Relaxed structures: I-4 ZnAl2Se4(100) on I-4 Cu2ZnSnS4(100)

2 cells of ZnAl2Se4(100) on 2 of Cu2ZnSnS4(100), with [010] along [001]; the film is strained by −0.5% and −2.9% in the plane and +1.8% along its normal. The learned potential PET-MAD placed the film on the substrate, for up to three pairs of terminations. DFT then relaxed up to 6 Å on each side of the interface, with the rest of the substrate held and the rest of the film rigid, and the same atoms of each slab alone.

The interface (28 Al, 36 Cu, 72 S, 56 Se, 18 Sn and 32 Zn atoms), relaxed in r2SCAN+rVV10:
242
Lattice="0 10.7689 0 -10.7916 0 0 0 0 57.6" pbc="T T F"
S -6.854 6.584 6.618
S -1.458 6.584 6.618
S -9.363 9.623 6.554
S -3.967 9.623 6.554
Sn -8.13 8.156 7.867
Sn -2.735 8.156 7.867
Zn -5.644 5.97 8.318
Zn -0.248 5.97 8.318
Cu -10.537 10.191 8.26
Cu -5.141 10.191 8.26
Cu -8.105 2.675 9.085
Cu -2.709 2.675 9.085
S -9.551 1.166 9.411
S -4.156 1.166 9.411
S -6.653 4.163 9.464
S -1.258 4.163 9.464
S -6.733 9.38 9.542
S -1.338 9.38 9.542
S -9.369 6.748 9.561
S -3.973 6.748 9.561
Cu -8.063 5.372 10.838
Cu -2.667 5.372 10.838
Cu -10.773 8.05 10.822
Cu -5.377 8.05 10.822
Zn -8.083 10.719 10.836
Zn -2.687 10.719 10.836
Sn -10.763 2.676 10.927
Sn -5.367 2.676 10.927
S -6.69 6.687 12.138
S -1.294 6.687 12.138
S -9.53 9.462 12.176
S -4.134 9.462 12.176
S -6.816 1.28 12.301
S -1.42 1.28 12.301
S -9.329 4.11 12.272
S -3.933 4.11 12.272
Cu -5.396 0 13.565
Cu 0 0 13.565
Cu -8.094 2.692 13.565
Cu -2.698 2.692 13.565
Zn -5.396 5.385 13.565
Zn 0 5.385 13.565
Sn -8.094 8.077 13.565
Sn -2.698 8.077 13.565
S -9.399 1.3 14.835
S -4.003 1.3 14.835
S -6.823 4.085 14.87
S -1.428 4.085 14.87
S -9.486 6.684 14.992
S -4.091 6.684 14.992
S -6.666 9.469 14.957
S -1.27 9.469 14.957
Zn -8.094 0 16.262
Zn -2.698 0 16.262
Sn -5.396 2.692 16.262
Sn 0 2.692 16.262
Cu -8.094 5.385 16.262
Cu -2.698 5.385 16.262
Cu -5.396 8.077 16.262
Cu 0 8.077 16.262
S -6.701 6.684 17.533
S -1.305 6.684 17.533
S -9.521 9.469 17.568
S -4.125 9.469 17.568
S -6.789 1.3 17.69
S -1.393 1.3 17.69
S -9.364 4.085 17.655
S -3.968 4.085 17.655
Cu -5.396 0 18.96
Cu 0 0 18.96
Cu -8.094 2.692 18.96
Cu -2.698 2.692 18.96
Zn -5.396 5.385 18.96
Zn 0 5.385 18.96
Sn -8.094 8.077 18.96
Sn -2.698 8.077 18.96
S -9.399 1.3 20.231
S -4.003 1.3 20.231
S -6.823 4.085 20.265
S -1.428 4.085 20.265
S -9.486 6.684 20.388
S -4.091 6.684 20.388
S -6.666 9.469 20.353
S -1.27 9.469 20.353
Zn -8.094 0 21.658
Zn -2.698 0 21.658
Sn -5.396 2.692 21.658
Sn 0 2.692 21.658
Cu -8.094 5.385 21.658
Cu -2.698 5.385 21.658
Cu -5.396 8.077 21.658
Cu 0 8.077 21.658
S -6.701 6.684 22.929
S -1.305 6.684 22.929
S -9.521 9.469 22.963
S -4.125 9.469 22.963
S -6.789 1.3 23.086
S -1.393 1.3 23.086
S -9.364 4.085 23.051
S -3.968 4.085 23.051
Cu -5.396 0 24.356
Cu 0 0 24.356
Cu -8.094 2.692 24.356
Cu -2.698 2.692 24.356
Zn -5.396 5.385 24.356
Zn 0 5.385 24.356
Sn -8.094 8.077 24.356
Sn -2.698 8.077 24.356
S -9.404 1.303 25.636
S -3.993 1.292 25.591
S -6.826 4.08 25.664
S -1.428 4.088 25.659
S -9.482 6.682 25.78
S -4.086 6.681 25.784
S -6.674 9.478 25.75
S -1.265 9.468 25.753
Zn -2.68 0.041 27.035
Sn -5.398 2.654 27.037
Cu -10.781 8.075 27.048
Cu -5.383 8.089 27.027
Sn -0.001 2.701 27.072
Cu -8.101 5.372 27.059
Cu -2.677 5.401 27.057
Zn -8.112 10.764 27.069
S -6.696 6.701 28.296
S -1.284 6.689 28.337
S -4.124 9.481 28.337
S -3.956 4.071 28.415
S -9.538 9.459 28.391
S -6.804 1.286 28.493
S -1.409 1.321 28.489
S -9.388 4.111 28.456
Zn -5.497 5.252 29.633
Cu -8.23 2.548 29.678
Sn -8.143 8.018 29.741
Sn -2.578 8.21 29.699
Cu -5.433 10.719 29.722
Cu -10.789 0.038 29.77
Cu -2.611 2.813 29.759
Zn -0.045 5.337 29.841
Se -4.032 1.351 31.122
Se -6.816 3.96 31.14
Se -9.623 1.479 31.204
S -1.332 4.024 31.17
Se -4.113 6.664 31.217
S -9.557 6.753 31.212
S -6.706 9.473 31.182
S -1.228 9.509 31.2
Zn -8.235 0.182 32.51
Zn -8.17 5.432 32.537
Al -2.63 10.749 32.49
Al -5.383 2.694 32.572
Al -2.526 5.208 32.557
Al -5.484 8.17 32.599
Se -1.25 1.382 33.846
Se -1.24 6.764 33.837
Se -9.535 3.946 33.91
Se -9.508 9.326 33.904
Se -4.094 9.521 33.94
Se -6.632 1.286 34.032
Se -4.102 4.137 33.98
Se -6.678 6.705 34.013
Al -8.072 2.686 35.331
Zn -2.697 2.655 35.347
Al -10.776 5.383 35.347
Zn -2.701 8.041 35.337
Al -10.784 10.755 35.323
Al -8.1 8.097 35.366
Se -4.131 1.244 36.731
Se -6.657 4.075 36.676
Se -4.132 6.629 36.723
Se -6.647 9.463 36.679
Se -9.523 1.427 36.76
Se -1.253 3.988 36.819
Se -9.528 6.822 36.789
Se -1.263 9.369 36.807
Al -2.681 5.371 38.146
Al -2.681 10.755 38.146
Al -5.395 2.682 38.161
Zn -8.104 5.379 38.153
Al -5.395 8.066 38.161
Zn -8.104 10.763 38.153
Se -1.271 1.364 39.499
Se -1.271 6.749 39.499
Se -6.654 1.288 39.641
Se -9.518 3.95 39.553
Se -4.118 4.121 39.579
Se -6.654 6.673 39.641
Se -9.518 9.335 39.553
Se -4.118 9.505 39.579
Al -8.077 2.679 40.968
Zn -2.708 2.687 40.975
Al 0 5.374 40.983
Al -8.077 8.063 40.968
Zn -2.708 8.071 40.975
Al 0 10.759 40.983
Se -6.667 4.056 42.321
Se -6.667 9.441 42.321
Se -4.122 1.258 42.375
Se -9.514 1.428 42.402
Se -4.122 6.642 42.375
Se -9.514 6.813 42.402
Se -1.258 3.98 42.463
Se -1.258 9.365 42.463
Al -5.395 2.682 43.805
Zn -8.104 5.379 43.797
Al -2.681 5.371 43.791
Al -5.395 8.066 43.805
Zn -8.104 10.763 43.797
Al -2.681 10.755 43.791
Se -1.271 1.364 45.143
Se -1.271 6.749 45.143
Se -9.518 3.95 45.197
Se -4.118 4.121 45.224
Se -9.518 9.335 45.197
Se -4.118 9.505 45.224
Se -6.672 1.296 45.278
Se -6.672 6.681 45.278
Al -10.78 0.001 46.621
Al -8.084 2.699 46.629
Zn -2.699 2.662 46.607
Al -10.78 5.385 46.621
Zn -2.699 8.047 46.607
Al -8.084 8.083 46.629
Se -4.19 1.349 48.01
Se -6.604 3.993 47.967
Se -4.19 6.733 48.01
Se -6.604 9.378 47.967
Se -9.524 1.427 48.064
Se -1.237 3.977 48.122
Se -9.524 6.811 48.064
Se -1.237 9.361 48.122
Al -3.11 5.006 49.114
Al -3.11 10.391 49.114
Zn -7.669 0.333 49.217
Zn -7.669 5.717 49.217
Al -5.462 2.66 49.7
Al -5.462 8.044 49.7
Se -3.948 3.986 50.954
Se -3.948 9.371 50.954
Se -6.856 1.432 51.057
Se -6.856 6.816 51.057

The strained slab of I-4 ZnAl2Se4(100) alone (28 Al, 56 Se and 14 Zn atoms), relaxed in r2SCAN+rVV10:
98
Lattice="0 10.7689 0 -10.7916 0 0 0 0 33.6" pbc="T T F"
Se -6.837 3.938 6.726
Se -6.837 9.324 6.726
Se -3.927 1.388 6.827
Se -3.927 6.772 6.829
Al -5.441 2.711 8.084
Al -5.442 8.095 8.085
Zn -7.652 5.04 8.566
Zn -7.653 10.424 8.565
Al -3.091 0.364 8.667
Al -3.092 5.747 8.667
Se -1.214 1.389 9.656
Se -9.509 3.944 9.715
Se -1.214 6.773 9.655
Se -9.51 9.329 9.716
Se -6.589 1.378 9.815
Se -4.166 4.021 9.775
Se -6.588 6.762 9.817
Se -4.166 9.405 9.774
Al -8.072 2.67 11.15
Al -8.072 8.054 11.149
Zn -2.666 2.713 11.172
Al -10.761 5.367 11.162
Zn -2.666 8.097 11.171
Al -10.762 10.751 11.162
Se -4.097 1.26 12.546
Se -6.658 4.069 12.5
Se -4.098 6.644 12.545
Se -6.659 9.453 12.5
Se -9.51 1.426 12.587
Se -1.232 3.992 12.649
Se -9.51 6.812 12.587
Se -1.232 9.376 12.648
Al -5.385 2.685 13.978
Zn -8.094 5.382 13.97
Al -2.671 5.374 13.963
Al -5.385 8.069 13.978
Zn -8.094 10.766 13.97
Al -2.671 10.758 13.963
Se -1.261 1.367 15.316
Se -1.261 6.752 15.316
Se -9.508 3.953 15.37
Se -4.108 4.123 15.396
Se -9.508 9.337 15.37
Se -4.108 9.508 15.396
Se -6.644 1.291 15.458
Se -6.644 6.675 15.458
Al -8.067 2.681 16.785
Zn -2.698 2.689 16.792
Al -10.781 5.377 16.8
Al -8.067 8.066 16.785
Zn -2.698 8.074 16.792
Al -10.781 10.761 16.8
Se -6.657 4.059 18.138
Se -6.657 9.444 18.138
Se -4.112 1.261 18.192
Se -9.504 1.431 18.218
Se -4.112 6.645 18.192
Se -9.504 6.816 18.218
Se -1.248 3.983 18.28
Se -1.248 9.368 18.28
Al -5.385 2.685 19.622
Zn -8.094 5.382 19.614
Al -2.671 5.374 19.608
Al -5.385 8.069 19.622
Zn -8.094 10.766 19.614
Al -2.671 10.758 19.608
Se -1.261 1.367 20.96
Se -9.508 3.953 21.014
Se -4.108 4.123 21.041
Se -1.261 6.752 20.96
Se -9.508 9.337 21.014
Se -4.108 9.508 21.041
Se -6.662 1.299 21.095
Se -6.662 6.684 21.095
Al -10.77 0.004 22.438
Al -8.074 2.702 22.446
Zn -2.689 2.665 22.424
Al -10.77 5.388 22.438
Zn -2.689 8.05 22.424
Al -8.074 8.086 22.446
Se -4.18 1.352 23.827
Se -6.593 3.996 23.784
Se -4.18 6.736 23.827
Se -6.593 9.381 23.784
Se -9.514 1.43 23.881
Se -1.227 3.98 23.939
Se -9.514 6.814 23.881
Se -1.227 9.364 23.939
Al -3.1 5.009 24.931
Al -3.1 10.393 24.931
Zn -7.659 0.335 25.034
Zn -7.659 5.72 25.034
Al -5.451 2.663 25.517
Al -5.451 8.047 25.517
Se -3.938 3.989 26.771
Se -3.938 9.373 26.771
Se -6.846 1.435 26.874
Se -6.846 6.819 26.874

The interface (28 Al, 36 Cu, 72 S, 56 Se, 18 Sn and 32 Zn atoms), relaxed in r2SCAN+rVV10:
242
Lattice="0 10.7689 0 -10.7916 0 0 0 0 57.6" pbc="T T F"
S -8.949 4.797 6.581
S -3.553 4.797 6.581
S -7.422 6.274 6.685
S -2.027 6.274 6.685
Sn -8.668 8.341 7.796
Sn -3.272 8.341 7.796
Zn -5.405 5.524 7.971
Zn -0.009 5.524 7.971
Cu -8.528 3.329 8.171
Cu -3.132 3.329 8.171
Cu -10.445 10.395 8.561
Cu -5.049 10.395 8.561
S -9.293 1.409 9.104
S -3.897 1.409 9.104
S -6.723 4.079 9.257
S -1.327 4.079 9.257
S -6.783 9.297 9.269
S -1.387 9.297 9.269
S -9.54 6.74 9.48
S -4.144 6.74 9.48
Cu -8.086 5.37 10.574
Cu -2.69 5.37 10.574
Zn -8.018 10.751 10.567
Zn -2.622 10.751 10.567
Sn -10.755 2.68 10.659
Sn -5.36 2.68 10.659
Cu -5.447 8.118 10.722
Cu -0.051 8.118 10.722
S -6.726 6.667 11.926
S -1.33 6.667 11.926
S -9.498 9.521 11.937
S -4.102 9.521 11.937
S -9.333 4.083 12.035
S -3.938 4.083 12.035
S -6.78 1.289 12.052
S -1.385 1.289 12.052
Cu -5.396 0 13.332
Cu 0 0 13.332
Cu -8.094 2.692 13.332
Cu -2.698 2.692 13.332
Zn -5.396 5.385 13.332
Zn 0 5.385 13.332
Sn -8.094 8.077 13.332
Sn -2.698 8.077 13.332
S -9.399 1.3 14.602
S -4.003 1.3 14.602
S -6.823 4.085 14.637
S -1.428 4.085 14.637
S -6.666 9.469 14.725
S -1.27 9.469 14.725
S -9.486 6.684 14.759
S -4.091 6.684 14.759
Zn -8.094 0 16.03
Zn -2.698 0 16.03
Sn -5.396 2.692 16.03
Sn 0 2.692 16.03
Cu -8.094 5.385 16.03
Cu -2.698 5.385 16.03
Cu -5.396 8.077 16.03
Cu 0 8.077 16.03
S -6.701 6.684 17.3
S -1.305 6.684 17.3
S -9.521 9.469 17.335
S -4.125 9.469 17.335
S -9.364 4.085 17.422
S -3.968 4.085 17.422
S -6.789 1.3 17.457
S -1.393 1.3 17.457
Cu -5.396 0 18.727
Cu 0 0 18.727
Cu -8.094 2.692 18.727
Cu -2.698 2.692 18.727
Zn -5.396 5.385 18.727
Zn 0 5.385 18.727
Sn -8.094 8.077 18.727
Sn -2.698 8.077 18.727
S -9.399 1.3 19.998
S -4.003 1.3 19.998
S -6.823 4.085 20.033
S -1.428 4.085 20.033
S -6.666 9.469 20.12
S -1.27 9.469 20.12
S -9.486 6.684 20.155
S -4.091 6.684 20.155
Zn -8.094 0 21.425
Zn -2.698 0 21.425
Sn -5.396 2.692 21.425
Sn 0 2.692 21.425
Cu -8.094 5.385 21.425
Cu -2.698 5.385 21.425
Cu -5.396 8.077 21.425
Cu 0 8.077 21.425
S -6.701 6.684 22.696
S -1.305 6.684 22.696
S -9.521 9.469 22.73
S -4.125 9.469 22.73
S -9.364 4.085 22.818
S -3.968 4.085 22.818
S -6.789 1.3 22.853
S -1.393 1.3 22.853
Cu -5.396 0 24.123
Cu 0 0 24.123
Cu -8.094 2.692 24.123
Cu -2.698 2.692 24.123
Zn -5.396 5.385 24.123
Zn 0 5.385 24.123
Sn -8.094 8.077 24.123
Sn -2.698 8.077 24.123
S -9.432 1.336 25.325
S -3.939 1.24 25.39
S -6.849 4.118 25.432
S -1.466 4.106 25.437
S -6.609 9.42 25.497
S -1.257 9.461 25.53
S -9.497 6.699 25.551
S -4.098 6.688 25.572
Zn -8.042 0.047 26.636
Sn -5.349 2.7 26.701
Sn -0.072 2.65 26.786
Cu -8.072 5.472 26.854
Cu -2.663 5.458 26.889
Cu -5.441 7.996 26.93
Cu -0.013 8.074 26.879
Zn -2.735 10.631 26.919
S -9.486 9.596 27.943
S -6.737 1.283 28.114
S -9.409 4.079 28.116
S -4.014 4.087 28.169
S -1.31 6.739 28.208
S -6.862 6.795 28.245
S -4.053 9.289 28.211
S -1.44 1.296 28.355
Cu -4.958 0.278 29.191
Cu -10.354 0.473 29.217
Cu -7.867 2.89 29.173
Cu -3.206 2.302 29.334
Zn -0.31 5.108 29.342
Zn -5.377 5.501 29.468
Sn -8.024 8.642 29.674
Sn -2.449 8.19 30.034
S -6.933 4.018 30.837
Se -8.628 0.59 30.985
S -0.723 3.662 31.046
S -3.807 6.116 30.985
S -10.106 8.145 31.028
Se -4.568 1.566 31.125
Se -5.923 8.569 31.237
Se -8.466 5.781 31.251
Zn -2.861 4.242 31.75
Al -7.082 2.129 32.234
Al -9.719 9.82 32.533
Al -10.145 4.548 32.605
Zn -4.72 10.331 32.608
Al -7.11 7.217 32.845
Se -0.549 0.478 33.624
Se -8.603 3.284 33.838
Se -0.636 6.125 33.846
Se -3.255 8.705 33.777
Se -2.99 3.175 33.944
Se -6.218 0.761 34.07
Se -5.818 5.755 34.051
Se -8.367 8.752 34.162
Zn -9.978 1.85 35.223
Al -1.888 10.048 35.22
Al -4.612 2.021 35.296
Al -4.588 7.3 35.285
Al -1.833 4.684 35.367
Zn -9.948 7.361 35.391
Se -8.531 0.532 36.707
Se -3.141 0.722 36.672
Se -5.997 3.39 36.67
Se -8.512 5.905 36.705
Se -5.945 8.73 36.667
Se -0.545 3.247 36.76
Se -3.091 6.132 36.769
Se -0.643 8.7 36.776
Al -7.242 1.968 38.134
Al -9.956 4.657 38.119
Zn -4.533 4.665 38.126
Al -7.242 7.353 38.134
Al -9.956 10.042 38.119
Zn -4.533 10.05 38.126
Se -0.574 0.651 39.472
Se -3.119 3.237 39.526
Se -0.574 6.035 39.472
Se -3.119 8.621 39.526
Se -5.983 0.575 39.614
Se -8.519 3.407 39.553
Se -5.983 5.959 39.614
Se -8.519 8.791 39.553
Zn -9.928 1.973 40.948
Al -4.56 1.965 40.941
Al -4.56 7.349 40.941
Zn -9.928 7.358 40.948
Al -1.846 4.661 40.956
Al -1.846 10.045 40.956
Se -8.515 0.544 42.348
Se -5.97 3.343 42.294
Se -8.515 5.929 42.348
Se -5.97 8.727 42.294
Se -3.123 0.715 42.375
Se -0.587 3.267 42.436
Se -3.123 6.099 42.375
Se -0.587 8.651 42.436
Al -7.242 1.968 43.778
Al -9.956 4.657 43.764
Zn -4.533 4.665 43.77
Al -7.242 7.353 43.778
Al -9.956 10.042 43.764
Zn -4.533 10.05 43.77
Se -0.574 0.651 45.116
Se -0.574 6.035 45.116
Se -3.119 3.237 45.17
Se -8.519 3.407 45.197
Se -3.119 8.621 45.17
Se -8.519 8.791 45.197
Se -5.965 0.583 45.251
Se -5.965 5.967 45.251
Zn -9.938 1.949 46.58
Al -4.553 1.985 46.602
Al -1.857 4.672 46.594
Zn -9.938 7.333 46.58
Al -4.553 7.37 46.602
Al -1.857 10.056 46.594
Se -6.033 3.28 47.94
Se -6.033 8.664 47.94
Se -8.447 0.635 47.983
Se -3.113 0.713 48.037
Se -8.447 6.02 47.983
Se -3.113 6.098 48.037
Se -0.608 3.264 48.096
Se -0.608 8.648 48.096
Al -9.526 4.293 49.087
Al -9.526 9.677 49.087
Zn -4.968 5.003 49.19
Zn -4.968 10.388 49.19
Al -7.175 1.946 49.673
Al -7.175 7.331 49.673
Se -8.689 3.273 50.927
Se -8.689 8.657 50.927
Se -5.78 0.718 51.03
Se -5.78 6.103 51.03
